Relaxed structures from a DFT study of these cases:
- Si on Ga's site with added H near the interface of amorphous Al2O3 on amorphous InGa3Zn2O8
- Si on Ga's site near the interface of amorphous Al2O3 on amorphous InGa3Zn2O8

They can include metastable forms and reference structures, such as a clean host or a free molecule. Learned potentials proposed many of the starting structures, and made any amorphous part.

A periodic cell (Al52Ga29HIn10O158SiZn20, charge +2), relaxed in r2SCAN:
271
Lattice="11 0 0 0 11 0 0 0 25.3497" pbc="T T T"
O 7.871 9.399 0.211
Ga 8.338 3.926 0.287
O 0.299 9.937 0.3
In 2.526 3.915 0.44
O 5.596 7.202 0.642
Zn 7.522 0.333 0.669
Zn 3.625 0.688 0.704
Ga 9.592 9.125 0.918
Ga 5.548 5.256 0.963
Ga 3.466 7.364 0.991
O 8.962 5.495 1.125
O 5.834 3.221 1.214
O 3.693 5.485 1.151
O 1.544 7.759 1.19
In 0.006 6.226 1.26
O 8.993 2.845 1.645
O 3.023 2.307 1.685
Zn 10.935 2.904 1.711
O 3.301 10.107 1.735
O 0.382 1.026 1.788
Zn 1.447 9.715 1.929
O 8.988 10.573 2.143
O 6.276 0.368 2.186
O 0.809 4.488 2.322
O 9.862 7.819 2.3
Ga 6.032 2.108 2.63
O 5.999 5.531 2.801
Zn 8.306 6.407 2.762
O 3.949 7.815 2.779
O 7.25 8.006 3.07
Ga 10.29 0.406 3.16
Zn 8.701 3.649 3.331
Ga 5.626 7.299 3.375
Ga 2.81 2.01 3.458
Ga 3.858 9.88 3.457
In 7.289 10.018 3.459
O 0.374 9.86 3.627
O 4.634 2.555 3.874
Zn 4.74 4.586 3.875
O 0.898 6.729 3.852
Ga 10.674 8.107 3.945
O 7.248 2.455 3.986
O 2.855 0.349 4.146
Ga 1.245 4.825 4.085
O 9.984 1.871 4.301
O 8.703 5.243 4.312
Zn 2.742 7.15 4.274
O 5.42 9.779 4.417
O 1.748 2.959 4.579
O 3.094 5.238 4.691
O 2.943 8.908 5.005
O 8.616 10.689 4.965
Ga 8.288 1.519 5.238
O 5.196 7.234 5.203
Zn 1.609 10.342 5.169
Ga 5.469 2.466 5.572
O 5.866 4.279 5.628
O 9.911 8.008 5.574
O 0.491 4.705 5.825
Zn 10.656 2.935 5.896
Ga 4.576 8.838 5.968
O 6.628 1.179 6.188
In 7.775 4.98 6.208
Zn 4.758 5.845 6.389
O 8.729 2.863 6.526
In 2.417 3.824 6.508
Zn 10.667 6.366 6.509
In 9.083 9.565 6.707
O 4.032 2.417 6.762
O 0.626 10.255 6.781
O 4.449 10.396 7.02
O 1.323 7.112 7.228
O 7.045 9.193 7.241
Ga 6.213 10.809 7.378
O 0.924 2.492 7.48
O 9.141 5.765 7.486
O 6.243 6.014 7.691
O 3.624 5.051 7.756
O 4.119 8.001 7.814
Zn 1.37 0.621 7.856
Ga 0.844 8.714 7.853
O 8.933 0.243 8.122
O 10.065 8.69 8.395
Ga 4.379 1.867 8.474
In 7.991 2.146 8.49
Zn 2.713 6.623 8.519
In 6.119 7.852 8.73
Ga 3.765 9.725 8.716
O 6.055 1.101 8.758
O 3.078 0.649 8.882
Ga 5.398 4.778 8.896
O 7.072 3.94 9.007
Zn 8.741 5.022 9.192
O 1.954 9.325 9.196
Ga 0.358 2.747 9.265
O 9.621 3.198 9.544
O 4.443 3.267 9.672
O 5.369 9.647 9.681
O 0.306 0.877 9.755
Ga 9.598 0.001 9.861
O 1.569 4.006 9.867
Ga 9.341 7.913 9.857
O 4.895 6.197 10.096
O 7.598 7.49 10.09
O 1.757 6.84 10.267
O 9.781 6.221 10.448
Zn 2.111 0.25 10.562
Zn 6.182 0.189 10.625
O 8.162 1.012 10.592
Ga 3.053 3.441 10.849
O 9.758 9.462 10.924
In 0.532 5.404 11.157
Ga 1.933 8.37 11.234
O 3.015 9.808 11.439
O 2.4 1.904 11.569
In 9.109 2.594 11.702
Si 4.615 6.235 11.685
Zn 7.889 6.268 11.674
O 3.811 4.801 12.011
O 10.827 3.672 12.102
O 8.045 4.416 12.123
O 5.252 0.842 12.2
O 3.5 7.369 12.255
O 5.936 6.735 12.488
H 3.942 8.197 12.495
O 0.614 8.273 12.692
O 10.314 1.088 12.809
Ga 9.838 9.05 12.751
Ga 1.126 1.465 12.897
O 8.441 7.787 12.927
Zn 3.842 10.654 13.011
O 0.927 5.628 13.242
Ga 6.158 1.799 13.443
O 1.982 0.036 13.622
Ga 6.767 8.16 13.628
O 8.024 2.115 13.66
O 5.954 3.608 13.741
Al 0.174 4.135 13.84
Al 7.776 4.08 13.833
Zn 4.141 4.207 13.824
O 6.492 9.941 13.856
O 1.377 2.848 14.006
Al 0.883 7.137 14.086
O 9.698 9.987 14.327
Ga 9.438 0.927 14.554
O 9.53 4.207 14.598
O 3.515 9.296 14.688
O 7.47 5.615 14.775
O 4.23 5.812 15.077
O 10.428 7.261 15.069
O 5.508 1.315 15.166
O 5.845 7.612 15.198
O 2.165 6.941 15.252
Al 3.863 7.661 15.296
Al 2.209 10.434 15.281
Al 6.428 10.784 15.396
O 3.334 3.497 15.5
Al 8.938 6.362 15.561
Al 5.915 5.788 15.693
Al 10.04 8.934 15.75
O 10.549 1.963 15.809
Al 1.51 2.57 15.778
O 0.85 4.362 15.818
Al 2.53 5.198 15.821
O 8.072 0.322 15.906
O 2.347 1.04 16.027
O 0.718 9.62 16.007
O 8.43 8.102 16.067
Al 4.826 2.708 16.163
Al 9.84 3.583 16.372
O 5.87 4.128 16.505
O 5.783 9.723 16.634
Al 6.802 8.198 16.775
O 8.166 2.866 16.947
O 9.046 5.205 16.933
O 4.033 7.724 17.122
O 6.712 6.375 17.256
Al 7.393 4.415 17.393
O 2.923 10.197 17.376
Al 8.056 1.19 17.474
O 2.639 5.314 17.575
Al 4.389 9.367 17.648
O 4.414 1.963 17.669
O 1.634 2.625 17.744
Al 1.148 9.627 17.755
Al 2.761 1.071 17.862
O 10.428 3.513 18.183
Al 2.857 6.936 18.198
O 10.323 9.141 18.216
O 1.498 8.005 18.308
O 6.652 0.584 18.373
O 9.505 0.855 18.442
Al 1.276 4.364 18.35
O 1.044 0.247 18.545
Al 0.044 1.844 18.518
O 7.002 8.534 18.524
O 0.234 5.788 18.579
Al 9.59 5.085 18.962
Al 7.362 6.804 18.984
Al 10.829 7.484 19.021
O 7.627 4.759 19.115
Al 5.259 1.538 19.21
O 9.097 6.865 19.151
O 4.726 9.356 19.411
Al 9.615 10.327 19.367
O 3.473 0.902 19.613
Al 6.551 10 19.569
O 3.578 6.784 19.779
O 1.98 4.29 20.078
O 6.073 6.413 20.14
O 0.603 1.935 20.224
O 6.106 2.83 20.189
O 8.151 10.275 20.286
Al 1.149 0.194 20.462
Al 6.26 4.637 20.548
O 5.703 0.382 20.615
Al 4.995 7.79 20.586
O 2.24 9.768 20.589
O 9.942 4.722 20.68
O 0.292 7.499 20.738
Al 3.914 10.512 20.713
O 10.613 10.359 20.782
Al 3.066 5.492 20.857
O 6.372 8.817 21.223
Al 1.422 3.051 21.25
O 4.489 4.57 21.374
Al 1.831 8.2 21.548
Al 6.71 1.694 21.57
Al 0.188 5.831 21.585
O 3.758 8.294 21.831
Al 7.738 9.678 21.911
O 8.389 2.382 21.96
O 7.308 4.885 22.037
O 1.958 6.299 21.964
Al 8.982 4.233 22.102
O 2.804 2.473 22.248
O 1.131 0.471 22.265
O 0.559 4.015 22.417
O 3.998 10.965 22.519
Al 10.748 10.256 22.599
Al 4.253 3.389 22.673
O 9.206 9.103 22.729
O 7.104 0.153 22.773
O 9.892 5.991 22.829
O 5.734 2.453 22.872
O 0.938 8.896 23.046
Al 2.582 0.87 23.072
O 5.119 6.44 23.277
Al 6.674 5.787 23.428
Al 9.361 7.496 23.542
Al 4.298 7.934 23.459
Al 5.468 10.849 23.537
Al 8.8 1.767 23.584
O 10.101 0.584 23.913
O 9.36 3.622 23.937
O 7.668 7.158 23.98
O 5.527 9.145 24.035
Al 0.127 4.015 24.09
O 4.129 3.505 24.436
O 2.986 8.046 24.619
O 2.184 0.59 24.725
Al 5.779 2.609 24.78
O 6.715 4.628 24.824
Al 1.153 8.436 24.791
O 7.606 1.973 24.891
O 5.218 0.867 24.95
O 0.986 5.222 25.009
O 10.367 7.744 24.98
Al 6.676 8.221 25.039
O 0.611 2.652 25.116
Al 0.488 0.792 25.274

A periodic cell (Al52Ga29HIn10O158SiZn20, charge +2), relaxed in r2SCAN:
271
Lattice="11 0 0 0 11 0 0 0 25.3497" pbc="T T T"
O 7.865 9.396 0.204
Ga 8.339 3.921 0.272
O 0.296 9.932 0.286
In 2.534 3.916 0.431
O 5.596 7.197 0.636
Zn 7.52 0.338 0.673
Zn 3.625 0.692 0.714
Ga 9.589 9.123 0.904
Ga 5.551 5.259 0.972
Ga 3.463 7.362 0.997
O 8.952 5.493 1.111
O 5.835 3.234 1.215
O 3.693 5.483 1.155
O 1.541 7.753 1.185
In 10.998 6.224 1.254
O 9.01 2.837 1.618
O 3.025 2.317 1.692
Zn 10.954 2.903 1.701
O 3.296 10.104 1.732
O 0.379 1.021 1.776
Zn 1.442 9.71 1.915
O 8.976 10.575 2.121
O 6.274 0.398 2.193
O 0.793 4.497 2.333
O 9.852 7.816 2.288
Ga 6.028 2.136 2.643
Zn 8.288 6.415 2.737
O 5.99 5.55 2.816
O 3.935 7.814 2.792
Ga 10.274 0.407 3.141
O 7.241 8.011 3.084
Zn 8.736 3.648 3.3
Ga 5.613 7.318 3.405
In 7.275 10.027 3.448
Ga 2.81 2.034 3.468
Ga 3.837 9.885 3.459
O 0.356 9.857 3.596
O 4.631 2.586 3.891
Zn 4.724 4.622 3.894
O 0.898 6.743 3.866
Ga 10.659 8.108 3.937
O 7.251 2.505 3.984
O 2.845 0.366 4.138
Ga 1.232 4.842 4.094
O 9.975 1.887 4.269
O 8.739 5.25 4.272
Zn 2.737 7.168 4.314
O 5.407 9.773 4.399
O 1.736 2.972 4.588
O 3.078 5.249 4.716
O 8.606 10.721 4.93
O 2.924 8.939 5.024
Zn 1.571 10.376 5.139
Ga 8.278 1.546 5.227
O 5.162 7.249 5.23
Ga 5.472 2.511 5.588
O 5.878 4.329 5.64
O 9.888 8.011 5.563
O 0.474 4.708 5.836
Zn 10.704 2.892 5.851
Ga 4.572 8.88 5.978
In 7.81 4.967 6.147
O 6.627 1.214 6.185
Zn 4.773 5.868 6.449
O 8.747 2.882 6.516
In 2.407 3.869 6.532
Zn 10.643 6.369 6.498
In 9.075 9.609 6.673
O 0.463 10.305 6.666
O 4.053 2.509 6.791
O 4.457 10.459 7
O 1.29 7.119 7.235
O 7.025 9.224 7.193
O 0.934 2.447 7.439
Ga 6.221 10.854 7.407
O 9.095 5.798 7.466
Ga 0.786 8.754 7.74
Zn 1.395 0.537 7.845
O 3.597 5.102 7.806
O 6.209 6.052 7.782
O 4.113 8.056 7.834
O 8.838 0.258 8.127
O 10.033 8.74 8.382
Ga 4.398 1.964 8.505
In 7.977 2.198 8.487
Zn 2.702 6.713 8.541
In 6.123 7.923 8.713
Ga 3.763 9.816 8.689
O 6.059 1.179 8.761
O 3.097 0.78 8.913
O 1.917 9.595 8.887
Ga 5.365 4.85 8.989
O 7.028 3.967 9.066
Ga 0.313 2.729 9.181
Zn 8.671 5.063 9.17
O 9.606 3.244 9.525
O 5.399 9.735 9.615
O 0.233 0.893 9.728
Ga 9.548 0.005 9.848
O 4.428 3.33 9.772
O 1.511 4.005 9.821
Ga 9.32 7.955 9.843
O 7.571 7.543 10.106
O 4.792 6.215 10.222
O 1.733 6.95 10.287
O 9.742 6.251 10.405
Zn 1.995 0.192 10.483
Zn 6.183 0.239 10.62
O 8.155 1.046 10.61
Ga 2.937 3.353 10.804
O 9.743 9.476 10.934
In 0.487 5.444 11.072
O 2.982 9.8 11.299
O 2.327 1.838 11.541
Ga 2.091 8.256 11.53
In 9.146 2.616 11.688
Zn 7.868 6.278 11.66
Si 4.556 6.44 11.793
O 10.828 3.757 12.11
O 8.08 4.431 12.107
O 3.535 4.859 12.147
O 5.239 0.779 12.215
O 5.966 6.731 12.526
O 3.473 7.389 12.48
H 2.678 5.237 12.555
Ga 9.845 9.027 12.746
O 10.314 1.108 12.814
O 0.615 8.225 12.764
Ga 1.14 1.385 12.92
O 8.455 7.765 12.936
Zn 3.842 10.469 12.957
O 1.159 5.583 13.192
Ga 6.176 1.74 13.428
O 5.969 3.57 13.596
Ga 6.776 8.165 13.63
O 1.969 10.935 13.603
O 8.04 2.126 13.676
Al 0.242 4.135 13.841
Al 7.782 4.064 13.8
Zn 4.218 4.113 13.892
O 6.54 9.945 13.871
O 1.412 2.806 13.982
Al 0.936 7.078 14.109
O 9.719 9.969 14.318
Ga 9.44 0.915 14.552
O 9.573 4.281 14.594
O 3.556 9.321 14.732
O 7.455 5.558 14.777
O 10.457 7.186 15.043
O 4.248 5.773 15.059
O 5.546 1.317 15.178
O 5.863 7.594 15.198
Al 3.89 7.653 15.235
O 2.196 6.927 15.288
Al 2.215 10.405 15.287
Al 6.448 10.774 15.411
O 3.355 3.455 15.529
Al 8.972 6.271 15.509
Al 5.921 5.778 15.703
Al 10.06 8.875 15.708
O 10.556 1.977 15.781
Al 1.53 2.557 15.768
O 0.903 4.365 15.755
Al 2.574 5.182 15.834
O 8.095 0.307 15.911
O 2.337 1.012 16.021
O 8.462 8.039 16.042
O 0.722 9.576 16.013
Al 4.841 2.665 16.199
Al 9.828 3.563 16.372
O 5.875 4.098 16.491
O 5.814 9.701 16.639
Al 6.838 8.172 16.768
O 8.168 2.846 16.941
O 9.049 5.178 16.937
O 4.051 7.697 17.095
O 6.717 6.347 17.261
Al 7.396 4.399 17.392
O 2.928 10.175 17.387
Al 8.065 1.172 17.48
O 2.66 5.288 17.586
Al 4.4 9.338 17.626
O 4.41 1.921 17.689
O 1.642 2.614 17.734
Al 1.149 9.599 17.764
Al 2.755 1.037 17.869
O 10.437 3.494 18.17
Al 2.88 6.921 18.185
O 1.511 7.974 18.306
O 10.342 9.119 18.252
O 6.659 0.57 18.374
O 9.516 0.84 18.442
Al 1.297 4.345 18.368
O 1.05 0.234 18.54
Al 0.053 1.829 18.519
O 7.034 8.513 18.518
O 0.245 5.761 18.58
Al 9.599 5.061 18.96
Al 7.375 6.784 18.985
Al 10.839 7.46 19.024
O 7.632 4.729 19.116
Al 5.256 1.506 19.227
O 9.109 6.835 19.154
O 4.74 9.331 19.396
Al 9.624 10.313 19.377
O 3.463 0.874 19.632
Al 6.561 9.975 19.562
O 3.592 6.768 19.773
O 1.996 4.274 20.085
O 6.084 6.393 20.136
O 0.616 1.927 20.221
O 6.104 2.807 20.191
O 8.156 10.267 20.287
Al 1.165 0.185 20.462
Al 6.265 4.617 20.544
O 5.706 0.353 20.617
Al 5.007 7.771 20.58
O 2.235 9.743 20.58
O 9.953 4.696 20.68
O 0.294 7.477 20.742
Al 3.916 10.471 20.719
O 10.62 10.363 20.789
Al 3.078 5.483 20.857
O 6.385 8.796 21.215
Al 1.434 3.036 21.256
O 4.499 4.557 21.372
Al 1.831 8.186 21.544
Al 6.713 1.675 21.571
Al 0.198 5.812 21.588
O 3.769 8.3 21.819
Al 7.742 9.667 21.91
O 8.389 2.368 21.955
O 7.311 4.872 22.034
O 1.972 6.292 21.962
Al 8.981 4.218 22.097
O 1.145 0.462 22.265
O 2.814 2.461 22.251
O 0.58 4.013 22.418
O 4.003 10.95 22.523
Al 10.755 10.251 22.599
Al 4.261 3.378 22.67
O 9.211 9.095 22.727
O 7.108 0.142 22.775
O 9.896 5.977 22.826
O 5.736 2.437 22.871
O 0.943 8.886 23.041
Al 2.593 0.86 23.075
O 5.121 6.441 23.258
Al 6.673 5.781 23.42
Al 9.363 7.485 23.534
Al 4.299 7.933 23.453
Al 5.471 10.846 23.543
Al 8.8 1.757 23.579
O 10.106 0.581 23.907
O 9.366 3.61 23.926
O 7.669 7.151 23.972
O 5.527 9.14 24.031
Al 0.131 4.011 24.086
O 4.134 3.503 24.431
O 2.988 8.038 24.618
O 2.19 0.585 24.728
Al 5.782 2.61 24.781
O 6.712 4.623 24.816
Al 1.155 8.427 24.785
O 7.605 1.972 24.886
O 5.219 0.866 24.956
O 0.986 5.218 25.01
O 10.367 7.736 24.973
Al 6.676 8.214 25.032
O 0.624 2.648 25.107
Al 0.491 0.788 25.267

A periodic cell (Al52Ga29HIn10O158SiZn20, charge +2), relaxed in HSE06:
271
Lattice="11 0 0 0 11 0 0 0 25.3497" pbc="T T T"
Ga 8.371 3.88 0.188
O 7.826 9.37 0.239
O 0.284 9.896 0.279
In 2.543 3.885 0.388
Zn 7.28 0.266 0.581
Zn 3.602 0.685 0.674
O 5.612 7.182 0.709
Ga 5.556 5.232 0.949
Ga 9.568 9.107 0.916
Ga 3.447 7.313 0.985
O 3.695 5.445 1.131
O 8.93 5.447 1.129
O 5.804 3.188 1.201
In 10.958 6.182 1.208
O 1.517 7.698 1.179
O 9.023 2.821 1.569
Zn 10.967 2.889 1.626
O 0.381 1.002 1.715
O 2.99 2.311 1.692
O 3.29 10.136 1.769
Zn 1.455 9.651 1.879
O 6.263 0.384 2.234
O 8.999 10.495 2.192
O 9.866 7.788 2.303
O 0.719 4.5 2.362
Ga 6.053 2.135 2.642
Zn 8.295 6.441 2.707
O 5.984 5.514 2.8
O 3.925 7.801 2.772
Ga 10.33 0.381 3.079
O 7.236 7.997 3.123
Zn 8.694 3.719 3.172
Ga 5.606 7.288 3.34
In 7.299 10.008 3.44
Ga 2.815 2.04 3.474
Ga 3.852 9.928 3.475
O 0.391 9.832 3.592
O 7.301 2.518 3.95
O 4.649 2.596 3.887
Zn 4.712 4.63 3.886
O 0.912 6.754 3.946
Ga 10.667 8.1 3.947
Ga 1.219 4.853 4.094
O 2.87 0.39 4.185
O 8.765 5.254 4.233
O 10.034 1.741 4.316
Zn 2.761 7.166 4.286
O 5.425 9.772 4.402
O 1.743 2.98 4.602
O 3.076 5.241 4.715
O 2.955 8.934 5.029
Zn 1.578 10.342 5.124
O 8.445 10.684 5.06
Ga 8.317 1.547 5.186
O 5.175 7.22 5.2
Ga 5.457 2.564 5.586
O 5.917 4.354 5.646
O 9.957 8.058 5.616
Zn 10.767 2.869 5.816
O 0.487 4.714 5.843
Ga 4.614 8.847 5.929
In 7.885 4.908 6.076
O 6.649 1.326 6.195
O 8.799 2.88 6.482
In 2.42 3.929 6.538
Zn 4.823 5.876 6.486
Zn 10.676 6.37 6.536
In 9.071 9.592 6.729
O 0.557 10.3 6.722
O 4.052 2.53 6.79
O 4.53 10.447 6.951
Ga 6.283 10.901 7.275
O 9.073 5.798 7.429
O 1.252 7.099 7.441
O 7.04 9.256 7.392
O 0.967 2.525 7.494
Zn 1.379 0.64 7.804
O 3.585 5.144 7.814
O 4.179 8.084 7.841
Ga 0.779 8.771 7.819
O 6.206 6.04 7.858
O 8.915 0.302 8.119
Ga 4.412 1.937 8.479
In 8.04 2.213 8.456
O 10.034 8.831 8.483
Ga 3.724 9.825 8.527
O 6.068 1.096 8.743
Zn 2.706 6.693 8.704
O 3.113 0.721 8.846
In 6.111 7.872 8.796
Ga 5.389 4.843 9.045
O 1.962 9.514 8.982
O 7.066 3.939 9.087
Zn 8.723 5.059 9.148
Ga 0.378 2.777 9.259
O 9.647 3.241 9.534
O 0.289 0.903 9.748
O 4.452 3.303 9.708
Ga 9.614 10.983 9.837
O 1.581 4.015 9.933
Ga 9.358 7.975 9.944
O 5.17 9.722 9.887
O 7.597 7.598 10.148
O 4.774 6.29 10.244
Zn 1.995 0.062 10.411
O 9.797 6.244 10.402
O 1.838 6.929 10.539
Zn 6.319 0.42 10.619
O 8.218 1.045 10.582
H 4.548 9.533 10.639
Ga 3.062 3.422 10.893
O 9.798 9.502 11.011
In 0.511 5.419 11.193
O 3.06 9.745 11.396
O 2.475 1.786 11.536
In 9.15 2.598 11.717
Zn 7.905 6.282 11.721
Ga 2.183 8.2 11.824
Si 4.564 6.279 11.874
O 5.317 1.015 12.139
O 10.955 3.546 12.092
O 3.809 4.756 12.074
O 8.17 4.427 12.16
O 6.02 6.684 12.498
Zn 3.694 0.139 12.647
O 10.309 1.035 12.809
Ga 1.073 1.53 12.799
O 3.602 7.313 12.762
Ga 9.867 9.097 12.855
O 8.495 7.81 12.951
O 0.661 8.316 12.978
O 0.619 5.654 13.275
O 1.97 0.04 13.508
Ga 6.226 1.834 13.477
O 8.063 2.069 13.632
Ga 6.79 8.17 13.608
O 6.036 3.634 13.748
Zn 4.18 4.099 13.845
O 6.567 9.966 13.789
Al 0.171 4.065 13.885
Al 7.848 4.085 13.86
O 1.417 2.798 14.014
Al 0.714 7.061 14.27
O 9.727 9.991 14.445
Ga 9.469 0.915 14.583
O 9.54 4.016 14.611
O 7.524 5.61 14.806
Al 3.809 7.474 14.927
O 4.247 5.685 15.043
O 3.439 9.284 15.049
O 5.794 7.58 15.104
Al 2.052 10.452 15.15
O 5.544 1.309 15.151
O 2.147 6.787 15.184
O 10.365 7.267 15.344
Al 6.516 10.789 15.328
O 3.35 3.411 15.521
Al 5.921 5.756 15.664
O 10.588 1.904 15.844
Al 1.52 2.5 15.802
O 0.871 4.3 15.804
Al 2.56 5.114 15.845
Al 8.812 6.466 15.757
O 8.099 0.342 15.914
O 2.345 0.946 16.027
Al 9.995 8.98 15.971
O 0.73 9.628 16.022
O 8.306 8.192 16.084
Al 4.846 2.667 16.197
Al 9.843 3.532 16.389
O 5.877 4.1 16.509
O 5.796 9.756 16.53
Al 4.126 9.354 16.733
Al 6.666 8.192 16.781
O 9.045 5.154 16.947
O 8.167 2.839 16.966
O 4.055 7.627 16.951
O 6.741 6.363 17.198
Al 7.392 4.383 17.398
Al 8.047 1.176 17.488
O 2.642 5.298 17.582
O 2.953 10.188 17.604
O 4.399 1.922 17.678
O 1.642 2.571 17.742
Al 1.209 9.616 17.761
Al 2.772 1.016 17.91
Al 2.928 6.96 18.142
O 10.278 9.117 18.073
O 10.43 3.465 18.181
O 1.482 7.952 18.228
O 6.627 0.585 18.344
Al 1.294 4.327 18.355
O 9.477 0.814 18.459
Al 0.031 1.801 18.526
O 6.949 8.511 18.5
O 1.004 0.213 18.562
O 0.226 5.722 18.589
Al 9.573 5.053 18.957
Al 7.352 6.808 18.965
Al 10.849 7.426 18.959
O 7.611 4.77 19.104
O 9.1 6.854 19.073
Al 5.232 1.523 19.223
Al 9.573 10.255 19.329
Al 6.474 10.027 19.441
O 4.79 9.342 19.6
O 3.483 0.911 19.665
O 3.571 6.776 19.749
O 6.059 2.886 20.137
O 2.002 4.238 20.059
O 6.061 6.423 20.116
O 0.59 1.898 20.231
O 8.089 10.112 20.216
Al 1.101 0.15 20.463
Al 6.233 4.676 20.54
O 5.802 0.436 20.634
Al 5.001 7.829 20.605
O 2.195 9.727 20.58
O 9.889 4.693 20.677
O 0.279 7.487 20.675
Al 3.871 10.444 20.667
Al 3.051 5.49 20.818
O 10.559 10.316 20.752
Al 1.417 3.028 21.235
O 4.468 4.584 21.397
Al 6.678 1.79 21.482
Al 0.149 5.817 21.538
Al 1.819 8.145 21.525
O 6.355 8.657 21.506
O 1.908 6.254 21.912
O 3.695 8.198 21.86
Al 7.73 9.592 21.874
O 8.35 2.341 21.957
O 7.28 4.862 22.035
Al 8.961 4.195 22.13
O 2.782 2.432 22.243
O 1.106 0.399 22.259
O 0.54 3.994 22.381
O 4.005 10.922 22.477
Al 4.229 3.358 22.649
Al 10.73 10.175 22.574
O 9.201 9.056 22.707
O 7.218 0.108 22.841
O 5.709 2.412 22.843
O 9.888 6.019 22.778
Al 2.574 0.811 23.029
O 0.913 8.824 23.032
Al 6.661 5.764 23.434
O 5.1 6.411 23.419
Al 8.562 1.387 23.461
Al 9.341 7.47 23.532
Al 4.285 7.915 23.469
Al 5.478 10.807 23.481
O 10.052 0.48 23.861
O 9.346 3.728 23.916
Al 0.108 3.968 24.047
O 7.666 7.114 24.015
O 5.476 9.142 24.1
O 4.12 3.446 24.413
O 2.97 8.023 24.64
O 2.182 0.545 24.689
O 7.59 1.936 24.85
Al 5.784 2.6 24.756
O 6.695 4.576 24.815
Al 1.131 8.39 24.775
O 5.253 0.819 24.932
O 0.606 2.595 25.048
O 0.976 5.145 25.013
O 10.336 7.714 24.985
Al 6.645 8.178 25.032
Al 0.464 0.748 25.202
